Relaxed structures from a DFT study of interstitial W at the Frank partial of interstitial type in Si (Fd-3m)

They can include metastable forms and reference structures, such as a clean host or a free molecule. Learned potentials proposed many of the starting structures, and made any amorphous part.

The defect in the dipole's cell (Si624W), relaxed in r2SCAN:
625
Lattice="20.0514 -20.3168 -0.0005 20.2121 20.3168 -0.0013 0 0 15.3992" pbc="T T T"
Si 25.362 -12.434 0.015
Si 25.374 -10.098 0.045
Si 18.656 -9.765 0.021
Si 14.158 -9.107 0.011
Si 20.902 -9.04 0.034
Si 14.157 -6.728 0.045
Si 29.957 -4.367 0.041
Si 25.615 6.803 0.04
Si 18.815 9.02 0.035
Si 25.605 9.2 -0.001
Si 21.063 9.771 0.015
Si 14.325 12.405 0.027
Si 16.6 12.971 -0.002
Si 27.66 -9.589 0.086
Si 27.652 -7.219 0.085
Si 20.915 -6.694 0.068
Si 29.936 -6.715 0.059
Si 23.191 -6.044 0.079
Si 16.394 -5.879 0.064
Si 23.221 -3.68 0.107
Si 16.404 -3.505 0.111
Si 25.505 -3.03 0.113
Si 11.807 -2.798 0.121
Si 18.684 -2.736 0.112
Si 21.103 2.748 0.116
Si 23.4 3.522 0.113
Si 16.486 3.599 0.128
Si 23.384 5.91 0.06
Si 16.525 5.975 0.09
Si 9.795 6.53 0.123
Si 18.806 6.666 0.07
Si 12.064 7.103 0.106
Si 12.059 9.477 0.082
Si 14.331 10.054 0.055
Si 25.412 -0.626 0.209
Si 18.736 -0.364 0.171
Si 21.013 0.374 0.154
Si 14.196 2.883 0.158
Si 28.175 3.166 0.188
Si 9.771 4.139 0.172
Si 27.723 -0.558 0.33
Si 14.192 0.468 0.271
Si 11.923 -0.294 0.426
Si 29.239 1.146 1.06
Si 8.268 -1.33 1.472
Si 5.978 -1.132 1.601
Si 5.929 1.127 1.659
Si 22.026 18.35 1.744
Si 19.702 -19.148 1.764
Si 6.372 -4.743 1.848
Si 8.496 -3.618 1.847
Si 35.576 -1.889 1.82
Si 33.534 1.17 1.757
Si 3.814 1.945 1.75
Si 37.769 1.986 1.753
Si 22.105 16.01 1.842
Si 19.871 19.158 1.773
Si 24.118 -16.077 1.878
Si 17.564 -15.989 1.86
Si 19.759 -15.211 1.869
Si 26.45 -13.281 1.942
Si 13.152 -13.066 1.9
Si 19.759 -12.881 1.907
Si 15.328 -12.157 1.909
Si 21.994 -12.171 1.922
Si 15.311 -9.812 1.938
Si 10.831 -9.509 1.903
Si 10.864 -7.142 1.895
Si 33.28 -4.694 1.922
Si 35.57 -4.213 1.881
Si 33.392 -1.084 1.866
Si 6.366 4.715 1.902
Si 33.444 4.949 1.886
Si 28.878 7.324 1.901
Si 22.218 9.032 1.943
Si 28.897 9.683 1.898
Si 24.443 9.901 1.924
Si 17.698 12.158 1.92
Si 24.434 12.26 1.889
Si 19.932 12.887 1.899
Si 26.611 13.252 1.872
Si 19.909 15.22 1.861
Si 28.753 -10.49 2.017
Si 22.01 -9.841 1.958
Si 24.286 -9.242 1.975
Si 17.536 -8.992 1.952
Si 31.012 -7.578 2.008
Si 24.297 -6.888 2.001
Si 17.54 -6.636 1.987
Si 26.579 -6.31 2.022
Si 12.995 -5.999 1.976
Si 19.801 -5.884 1.998
Si 26.626 -3.921 2.029
Si 12.979 -3.572 2.037
Si 19.832 -3.52 2.033
Si 22.122 -2.812 2.036
Si 15.247 -2.727 2.044
Si 24.607 2.755 2.031
Si 19.934 3.526 2.033
Si 31.302 4.032 1.953
Si 19.955 5.892 1.996
Si 26.775 6.113 1.985
Si 13.134 6.18 2.036
Si 22.221 6.666 1.979
Si 15.411 6.818 2.012
Si 8.707 7.454 2.034
Si 15.423 9.184 1.979
Si 17.696 9.819 1.956
Si 10.975 10.376 2.01
Si 13.234 13.278 1.951
Si 28.98 -3.601 2.065
Si 22.141 -0.425 2.084
Si 24.406 0.34 2.102
Si 17.598 0.423 2.107
Si 17.637 2.798 2.055
Si 10.808 3.139 2.132
Si 26.886 3.697 2.081
Si 13.094 3.779 2.074
Si 28.938 -1.302 2.185
Si 15.326 -0.337 2.169
Si 31.383 1.773 2.309
Si 10.874 0.708 2.429
Si 8.809 -0.068 3.335
Si 4.991 -1.915 3.549
W 29.786 0.479 3.592
Si 7.132 1.59 3.579
Si 34.664 1.978 3.621
Si 20.718 -18.348 3.697
Si 31.951 -1.35 3.712
Si 2.828 -1.16 3.658
Si 36.735 -1.132 3.683
Si 2.805 1.151 3.674
Si 36.8 1.183 3.682
Si 18.833 18.358 3.693
Si 20.829 -16.009 3.79
Si 23.048 -15.283 3.806
Si 16.507 -15.202 3.801
Si 23.082 -12.973 3.845
Si 16.46 -12.879 3.831
Si 18.669 -12.093 3.84
Si 11.99 -10.131 3.836
Si 7.573 -7.653 3.808
Si 9.713 -6.501 3.813
Si 5.163 -4.2 3.764
Si 9.724 -4.119 3.797
Si 32.205 -3.738 3.824
Si 7.453 3.867 3.824
Si 34.558 4.276 3.804
Si 30.036 6.804 3.848
Si 32.189 7.849 3.827
Si 27.752 10.307 3.833
Si 21.05 12.115 3.827
Si 23.261 12.928 3.811
Si 16.602 12.97 3.839
Si 23.209 15.25 3.772
Si 16.606 15.29 3.799
Si 18.826 16.014 3.781
Si 25.363 -12.432 3.868
Si 25.377 -10.095 3.901
Si 18.665 -9.755 3.874
Si 27.663 -9.586 3.94
Si 14.154 -9.106 3.867
Si 20.911 -9.029 3.888
Si 27.66 -7.215 3.95
Si 14.155 -6.728 3.9
Si 20.925 -6.683 3.92
Si 23.202 -6.029 3.931
Si 16.393 -5.878 3.918
Si 28.286 2.874 3.866
Si 23.401 3.52 3.937
Si 30.068 4.495 3.872
Si 23.385 5.912 3.903
Si 16.525 5.975 3.939
Si 18.805 6.666 3.918
Si 25.607 6.826 3.897
Si 18.815 9.02 3.882
Si 25.601 9.216 3.861
Si 12.06 9.478 3.938
Si 21.063 9.771 3.864
Si 14.333 10.05 3.901
Si 14.328 12.4 3.865
Si 29.943 -6.723 3.977
Si 29.982 -4.382 4.027
Si 23.235 -3.663 3.958
Si 16.404 -3.504 3.963
Si 25.528 -3.029 3.97
Si 11.806 -2.798 3.973
Si 18.685 -2.735 3.964
Si 25.382 -0.631 4.047
Si 18.741 -0.364 4.024
Si 21.022 0.375 4.012
Si 21.104 2.749 3.955
Si 14.195 2.882 4.008
Si 16.485 3.599 3.977
Si 9.77 4.139 4.023
Si 9.795 6.53 3.975
Si 12.064 7.104 3.958
Si 14.189 0.468 4.122
Si 27.616 -0.07 4.178
Si 11.92 -0.294 4.277
Si 8.264 -1.328 5.324
Si 31.412 1.553 5.287
Si 5.973 -1.132 5.453
Si 33.531 -1.082 5.469
Si 5.924 1.127 5.51
Si 33.664 1.185 5.511
Si 19.715 -19.149 5.627
Si 35.676 -1.908 5.587
Si 3.809 1.945 5.602
Si 37.789 1.99 5.624
Si 22.024 18.351 5.591
Si 19.868 19.156 5.611
Si 24.118 -16.077 5.728
Si 17.581 -15.984 5.718
Si 19.773 -15.204 5.725
Si 13.132 -13.119 5.745
Si 6.37 -4.739 5.701
Si 33.295 -4.697 5.721
Si 35.589 -4.223 5.721
Si 8.494 -3.615 5.699
Si 31.268 3.826 5.742
Si 33.377 4.884 5.732
Si 24.43 12.265 5.745
Si 19.934 12.885 5.748
Si 26.608 13.257 5.727
Si 19.912 15.218 5.708
Si 22.106 16.01 5.691
Si 26.452 -13.281 5.793
Si 19.771 -12.874 5.761
Si 15.309 -12.18 5.759
Si 22.004 -12.159 5.775
Si 15.303 -9.831 5.789
Si 22.024 -9.825 5.81
Si 10.824 -9.515 5.762
Si 24.3 -9.216 5.827
Si 17.53 -8.999 5.803
Si 10.862 -7.146 5.751
Si 17.539 -6.641 5.838
Si 12.991 -6.002 5.829
Si 19.802 -5.883 5.849
Si 24.598 2.736 5.843
Si 26.907 3.565 5.768
Si 6.366 4.715 5.753
Si 19.955 5.892 5.844
Si 26.787 6.036 5.792
Si 22.22 6.664 5.824
Si 28.85 7.318 5.779
Si 22.217 9.031 5.791
Si 15.425 9.182 5.826
Si 28.89 9.68 5.772
Si 17.698 9.818 5.804
Si 24.437 9.908 5.781
Si 17.7 12.158 5.764
Si 13.244 13.276 5.781
Si 28.757 -10.488 5.87
Si 31.025 -7.592 5.886
Si 24.32 -6.855 5.855
Si 26.604 -6.259 5.872
Si 26.654 -3.855 5.904
Si 12.978 -3.574 5.888
Si 19.835 -3.52 5.883
Si 28.947 -3.278 5.929
Si 22.128 -2.806 5.89
Si 15.245 -2.729 5.895
Si 22.162 -0.425 5.94
Si 17.639 2.797 5.902
Si 19.936 3.526 5.877
Si 13.095 3.776 5.925
Si 13.136 6.177 5.886
Si 15.413 6.816 5.862
Si 8.707 7.456 5.885
Si 10.981 10.366 5.877
Si 15.325 -0.338 6.017
Si 24.437 0.332 5.989
Si 17.595 0.422 5.955
Si 10.809 3.137 5.982
Si 28.987 -0.845 6.076
Si 10.871 0.707 6.281
Si 30.894 0.225 7.147
Si 8.804 -0.066 7.187
Si 4.982 -1.912 7.402
Si 7.124 1.59 7.432
Si 32.474 -1.536 7.479
Si 2.818 -1.16 7.511
Si 36.734 -1.134 7.513
Si 2.808 1.15 7.532
Si 36.771 1.181 7.536
Si 34.629 1.971 7.457
Si 18.833 18.361 7.535
Si 20.723 -18.349 7.561
Si 20.837 -16.009 7.644
Si 16.495 -15.207 7.647
Si 5.16 -4.196 7.615
Si 9.722 -4.119 7.648
Si 34.542 4.268 7.641
Si 16.618 15.282 7.643
Si 23.206 15.253 7.624
Si 18.832 16.016 7.628
Si 23.055 -15.28 7.658
Si 23.089 -12.968 7.696
Si 16.457 -12.885 7.678
Si 25.369 -12.422 7.718
Si 18.668 -12.092 7.689
Si 11.973 -10.183 7.683
Si 25.386 -10.082 7.749
Si 18.67 -9.752 7.723
Si 14.137 -9.134 7.715
Si 20.918 -9.016 7.737
Si 7.566 -7.65 7.664
Si 14.149 -6.747 7.749
Si 9.709 -6.501 7.665
Si 32.238 -3.85 7.661
Si 7.452 3.865 7.674
Si 30.01 4.25 7.668
Si 23.382 5.903 7.748
Si 30.01 6.634 7.676
Si 25.617 6.778 7.719
Si 32.151 7.776 7.667
Si 18.816 9.019 7.732
Si 25.605 9.185 7.698
Si 21.064 9.768 7.715
Si 14.335 10.05 7.747
Si 27.74 10.31 7.691
Si 21.049 12.113 7.678
Si 14.334 12.401 7.705
Si 23.257 12.932 7.665
Si 16.609 12.964 7.687
Si 27.672 -9.567 7.788
Si 27.669 -7.189 7.796
Si 20.941 -6.666 7.769
Si 29.937 -6.631 7.802
Si 23.222 -5.991 7.78
Si 16.386 -5.888 7.766
Si 29.949 -4.243 7.837
Si 23.27 -3.614 7.81
Si 16.4 -3.511 7.811
Si 25.562 -2.921 7.822
Si 11.805 -2.799 7.824
Si 18.681 -2.738 7.812
Si 21.105 2.746 7.798
Si 27.978 2.837 7.771
Si 23.404 3.515 7.771
Si 16.491 3.598 7.828
Si 16.527 5.974 7.789
Si 9.796 6.527 7.824
Si 18.808 6.665 7.769
Si 12.067 7.093 7.81
Si 12.066 9.462 7.79
Si 25.615 -0.496 7.905
Si 18.738 -0.366 7.869
Si 21.017 0.372 7.855
Si 14.199 2.881 7.858
Si 9.769 4.137 7.873
Si 27.908 0.277 7.95
Si 14.191 0.467 7.971
Si 11.922 -0.295 8.127
Si 8.257 -1.329 9.175
Si 31.346 1.413 9.21
Si 5.964 -1.131 9.307
Si 33.669 -1.085 9.423
Si 5.921 1.127 9.366
Si 33.634 1.18 9.357
Si 22.01 18.354 9.446
Si 19.697 -19.15 9.483
Si 8.49 -3.614 9.549
Si 35.776 -1.931 9.467
Si 3.804 1.943 9.462
Si 37.765 1.982 9.479
Si 22.104 16.014 9.543
Si 19.85 19.156 9.469
Si 24.12 -16.079 9.58
Si 17.573 -15.991 9.562
Si 19.767 -15.208 9.572
Si 26.453 -13.28 9.641
Si 13.106 -13.163 9.585
Si 19.769 -12.877 9.608
Si 15.289 -12.205 9.603
Si 22.003 -12.159 9.622
Si 15.293 -9.85 9.635
Si 10.821 -9.532 9.604
Si 17.522 -9.009 9.65
Si 10.862 -7.158 9.596
Si 6.364 -4.734 9.552
Si 33.319 -4.728 9.586
Si 35.608 -4.24 9.571
Si 31.219 3.714 9.571
Si 6.367 4.716 9.602
Si 33.337 4.83 9.566
Si 28.86 7.265 9.605
Si 22.218 9.026 9.642
Si 28.897 9.642 9.604
Si 24.442 9.891 9.622
Si 17.701 12.157 9.617
Si 24.43 12.254 9.59
Si 19.933 12.887 9.599
Si 13.254 13.254 9.633
Si 26.601 13.262 9.578
Si 19.912 15.22 9.56
Si 28.757 -10.487 9.714
Si 22.024 -9.825 9.657
Si 24.3 -9.211 9.674
Si 31.022 -7.574 9.697
Si 24.32 -6.849 9.701
Si 17.536 -6.649 9.685
Si 26.602 -6.247 9.717
Si 12.99 -6.009 9.676
Si 19.798 -5.886 9.696
Si 26.639 -3.839 9.738
Si 12.978 -3.579 9.736
Si 19.833 -3.522 9.73
Si 22.123 -2.802 9.734
Si 15.245 -2.731 9.744
Si 24.533 2.735 9.722
Si 19.949 3.524 9.731
Si 26.793 3.594 9.705
Si 19.959 5.89 9.696
Si 26.765 6.049 9.66
Si 13.139 6.171 9.736
Si 22.226 6.658 9.676
Si 15.414 6.817 9.711
Si 8.708 7.456 9.732
Si 15.427 9.184 9.675
Si 17.699 9.818 9.655
Si 10.978 10.376 9.705
Si 28.917 -3.21 9.768
Si 22.166 -0.423 9.772
Si 24.44 0.332 9.795
Si 17.598 0.421 9.804
Si 17.647 2.797 9.754
Si 10.81 3.137 9.832
Si 13.097 3.773 9.774
Si 15.326 -0.339 9.867
Si 28.848 -0.753 9.997
Si 10.876 0.707 10.128
Si 8.811 -0.067 11.032
Si 30.813 0.116 11.05
Si 4.97 -1.909 11.255
Si 32.463 -1.563 11.346
Si 7.135 1.591 11.278
Si 34.575 1.959 11.333
Si 20.698 -18.354 11.42
Si 2.802 -1.159 11.369
Si 36.745 -1.136 11.416
Si 2.79 1.151 11.388
Si 36.733 1.18 11.393
Si 18.842 18.362 11.415
Si 20.83 -16.014 11.493
Si 23.049 -15.284 11.506
Si 16.485 -15.216 11.488
Si 23.084 -12.973 11.544
Si 16.45 -12.893 11.521
Si 18.661 -12.099 11.534
Si 11.972 -10.189 11.527
Si 7.57 -7.658 11.501
Si 9.71 -6.503 11.507
Si 5.155 -4.193 11.466
Si 9.723 -4.12 11.493
Si 32.239 -3.875 11.508
Si 7.454 3.867 11.523
Si 29.996 4.216 11.512
Si 34.528 4.26 11.481
Si 30.015 6.612 11.515
Si 32.148 7.767 11.509
Si 27.747 10.299 11.522
Si 21.047 12.114 11.529
Si 23.257 12.929 11.511
Si 16.61 12.961 11.542
Si 16.621 15.278 11.503
Si 23.204 15.252 11.474
Si 18.833 16.016 11.484
Si 25.364 -12.428 11.565
Si 25.379 -10.09 11.595
Si 18.663 -9.759 11.569
Si 27.666 -9.578 11.632
Si 14.136 -9.138 11.56
Si 20.911 -9.024 11.583
Si 27.66 -7.204 11.633
Si 14.148 -6.75 11.595
Si 20.931 -6.675 11.616
Si 29.934 -6.667 11.617
Si 23.209 -6.004 11.627
Si 16.386 -5.89 11.613
Si 29.95 -4.296 11.616
Si 27.952 2.804 11.649
Si 23.382 5.904 11.611
Si 16.527 5.976 11.64
Si 18.808 6.666 11.619
Si 25.614 6.789 11.591
Si 18.815 9.021 11.584
Si 25.605 9.19 11.553
Si 12.064 9.468 11.626
Si 21.064 9.769 11.565
Si 14.336 10.046 11.599
Si 14.336 12.394 11.564
Si 23.25 -3.628 11.655
Si 16.401 -3.512 11.66
Si 25.534 -2.941 11.666
Si 11.806 -2.799 11.67
Si 18.682 -2.739 11.66
Si 25.509 -0.515 11.749
Si 18.743 -0.367 11.717
Si 21.026 0.369 11.7
Si 21.105 2.745 11.667
Si 14.2 2.881 11.708
Si 23.401 3.517 11.663
Si 16.492 3.599 11.677
Si 9.771 4.138 11.722
Si 9.796 6.529 11.672
Si 12.067 7.097 11.653
Si 27.751 0.229 11.828
Si 14.192 0.467 11.82
Si 11.923 -0.295 11.975
Si 8.264 -1.33 13.019
Si 5.974 -1.131 13.15
Si 31.265 1.401 13.073
Si 5.932 1.128 13.209
Si 33.556 1.18 13.238
Si 19.662 -19.15 13.343
Si 35.715 -1.922 13.349
Si 33.591 -1.085 13.325
Si 3.817 1.944 13.301
Si 37.715 1.976 13.347
Si 22.003 18.354 13.311
Si 19.84 19.156 13.35
Si 24.119 -16.078 13.428
Si 17.56 -15.996 13.409
Si 19.757 -15.216 13.419
Si 13.111 -13.153 13.429
Si 15.294 -12.202 13.447
Si 10.826 -9.522 13.447
Si 10.862 -7.152 13.44
Si 6.369 -4.739 13.396
Si 33.311 -4.731 13.444
Si 35.598 -4.236 13.424
Si 8.494 -3.617 13.395
Si 31.221 3.726 13.421
Si 33.338 4.838 13.404
Si 28.877 7.283 13.445
Si 28.898 9.654 13.441
Si 24.431 12.259 13.438
Si 26.606 13.257 13.419
Si 19.907 15.223 13.418
Si 22.101 16.012 13.396
Si 26.451 -13.282 13.489
Si 19.758 -12.886 13.455
Si 21.992 -12.172 13.47
Si 15.294 -9.847 13.481
Si 22.009 -9.841 13.505
Si 24.284 -9.237 13.521
Si 17.522 -9.01 13.497
Si 31.021 -7.592 13.53
Si 24.295 -6.883 13.546
Si 17.534 -6.65 13.533
Si 12.992 -6.005 13.522
Si 19.796 -5.89 13.544
Si 28.894 -3.383 13.537
Si 6.366 4.715 13.451
Si 19.956 5.891 13.547
Si 26.784 6.055 13.524
Si 22.222 6.663 13.53
Si 22.217 9.03 13.493
Si 15.424 9.186 13.53
Si 17.697 9.82 13.508
Si 24.44 9.9 13.472
Si 10.978 10.366 13.547
Si 17.697 12.16 13.475
Si 19.93 12.888 13.453
Si 13.249 13.251 13.489
Si 28.754 -10.49 13.562
Si 26.573 -6.3 13.561
Si 26.602 -3.912 13.566
Si 12.979 -3.576 13.584
Si 19.829 -3.526 13.58
Si 22.118 -2.812 13.587
Si 15.246 -2.729 13.592
Si 22.147 -0.428 13.635
Si 24.575 2.731 13.608
Si 17.641 2.797 13.605
Si 19.939 3.525 13.586
Si 26.863 3.598 13.604
Si 13.096 3.778 13.623
Si 13.136 6.179 13.585
Si 15.413 6.819 13.562
Si 8.706 7.455 13.581
Si 28.743 -1.019 13.68
Si 15.328 -0.339 13.716
Si 24.414 0.323 13.66
Si 17.599 0.422 13.652
Si 10.81 3.138 13.681
Si 10.876 0.707 13.977
Si 30.534 0.011 14.777
Si 8.811 -0.069 14.881
Si 4.991 -1.915 15.099
Si 7.135 1.59 15.128
Si 20.723 -18.351 15.247
Si 32.323 -1.523 15.243
Si 2.829 -1.16 15.211
Si 2.81 1.15 15.223
Si 34.487 1.974 15.217
Si 20.828 -16.012 15.34
Si 16.483 -15.215 15.336
Si 7.572 -7.654 15.347
Si 5.163 -4.2 15.314
Si 9.725 -4.12 15.342
Si 36.675 -1.133 15.301
Si 36.662 1.184 15.264
Si 34.519 4.276 15.33
Si 23.208 15.25 15.322
Si 18.819 16.021 15.338
Si 18.791 18.369 15.283
Si 23.047 -15.284 15.355
Si 23.08 -12.975 15.393
Si 16.444 -12.891 15.372
Si 18.656 -12.104 15.383
Si 11.997 -10.13 15.376
Si 9.713 -6.503 15.356
Si 32.227 -3.862 15.362
Si 7.454 3.867 15.373
Si 30.14 4.451 15.381
Si 30.089 6.774 15.367
Si 32.211 7.852 15.362
Si 27.75 10.305 15.367
Si 21.049 12.114 15.378
Si 23.26 12.929 15.36
Si 16.604 15.291 15.364
